Relaxed crystal structures

ZnSnSb2 (I-42d), relaxed in HSE06+D3:
{"group": "I-42d", "cell": {"a": 6.219, "c": 12.461}, "sites": [["Zn", "4a", 0, 0, 0], ["Sn", "4b", 0, 0, 0.5], ["Sb", "8d", 0.2262, 0.25, 0.125]]}

MgSnSb2 (I-42d), relaxed in HSE06+D3:
{"group": "I-42d", "cell": {"a": 6.448, "c": 12.657}, "sites": [["Mg", "4a", 0, 0, 0], ["Sn", "4b", 0, 0, 0.5], ["Sb", "8d", 0.2482, 0.25, 0.125]]}

MnSnAs2 (I-42d), relaxed in HSE06+D3:
{"group": "I-42d", "cell": {"a": 5.938, "c": 11.628}, "sites": [["Mn", "4a", 0, 0, 0], ["Sn", "4b", 0, 0, 0.5], ["As", "8d", 0.2418, 0.25, 0.125]]}

NaRhSn2 (I-42d), relaxed in r2SCAN:
{"group": "I-42d", "cell": {"a": 8.394, "c": 5.652}, "sites": [["Rh", "4a", 0, 0, 0], ["Na", "4b", 0, 0, 0.5], ["Sn", "8d", 0.1607, 0.25, 0.125]]}

CrSnAs2 (I212121), relaxed in HSE06+D3:
{"group": "I2_12_12_1", "cell": {"a": 4.786, "b": 6.449, "c": 12.301}, "sites": [["Cr", "4c", 0, 0.25, 0.1115], ["Sn", "4c", 0, 0.25, 0.6373], ["As", "4a", 0.8242, 0, 0.25], ["As", "4b", 0.25, 0.9886, 0]]}

InSn3 (I-42d), relaxed in HSE06+D3:
{"group": "I-42d", "cell": {"a": 8.101, "c": 6.279}, "sites": [["In", "4a", 0, 0, 0], ["Sn", "4b", 0, 0, 0.5], ["Sn", "8d", 0.2547, 0.25, 0.125]]}

MnSnSb2 (I-42d), relaxed in HSE06+D3:
{"group": "I-42d", "cell": {"a": 6.374, "c": 12.528}, "sites": [["Mn", "4a", 0, 0, 0], ["Sn", "4b", 0, 0, 0.5], ["Sb", "8d", 0.2406, 0.25, 0.125]]}

CaSnAs2 (I-42d), relaxed in HSE06+D3:
{"group": "I-42d", "cell": {"a": 7.048, "c": 8.775}, "sites": [["Ca", "4a", 0, 0, 0], ["Sn", "4b", 0, 0, 0.5], ["As", "8d", 0.289, 0.25, 0.125]]}

LiSn3 (I-42d), relaxed in HSE06+D3:
{"group": "I-42d", "cell": {"a": 8.106, "c": 5.993}, "sites": [["Li", "4a", 0, 0, 0], ["Sn", "4b", 0, 0, 0.5], ["Sn", "8d", 0.2665, 0.25, 0.125]]}
